Relaxed surfaces of SiSe2 (P21/c)

Miller indices refer to the conventional cell with roughly a = 6.2 Å, b = 17.3 Å, c = 6.1 Å, beta = 99.4°. A slab's termination, or an adsorbate's site, needn't be the most stable one. Unless it was free, the lattice is the bulk crystal's, which may come from another functional.

A (100) slab (32 Se and 16 Si atoms), relaxed in r2SCAN+D4:
48
Lattice="6.1931 0 0 0 17.0374 0 0 0 26.2636" pbc="T T F"
Se 3.968 1.318 6.992
Se 1.014 3.297 6.972
Se 4.111 5.221 6.972
Se 0.872 7.201 6.992
Si 3.161 3.307 7.767
Si 0.065 5.211 7.767
Si 4.354 1.065 9.226
Si 1.257 7.454 9.226
Se 0.334 0.767 9.858
Se 3.43 7.752 9.858
Se 3.505 3.043 10.004
Se 0.409 5.475 10.004
Se 3.388 11.622 10.031
Se 0.292 13.934 10.031
Se 0.349 9.37 10.067
Se 3.446 16.186 10.067
Si 2.51 9.639 10.749
Si 5.607 15.917 10.749
Si 3.68 11.844 12.28
Si 0.583 13.712 12.28
Se 2.856 9.838 12.998
Se 5.953 15.718 12.998
Se 5.819 11.809 13.094
Se 2.722 13.747 13.094
Se 6.154 3.29 13.17
Se 3.058 5.229 13.17
Se 2.924 1.319 13.265
Se 6.021 7.2 13.265
Si 2.1 3.326 13.984
Si 5.197 5.193 13.984
Si 3.27 1.12 15.515
Si 0.173 7.398 15.515
Se 5.431 0.851 16.196
Se 2.392 3.103 16.232
Se 5.488 5.416 16.232
Se 2.334 7.668 16.196
Se 2.275 11.562 16.259
Se 5.371 13.994 16.259
Se 5.447 9.286 16.406
Se 2.35 16.27 16.406
Si 1.426 9.584 17.038
Si 4.523 15.972 17.038
Si 2.619 11.826 18.497
Si 5.715 13.73 18.497
Se 1.812 9.837 19.272
Se 4.766 11.816 19.291
Se 1.669 13.74 19.291
Se 4.908 15.72 19.272
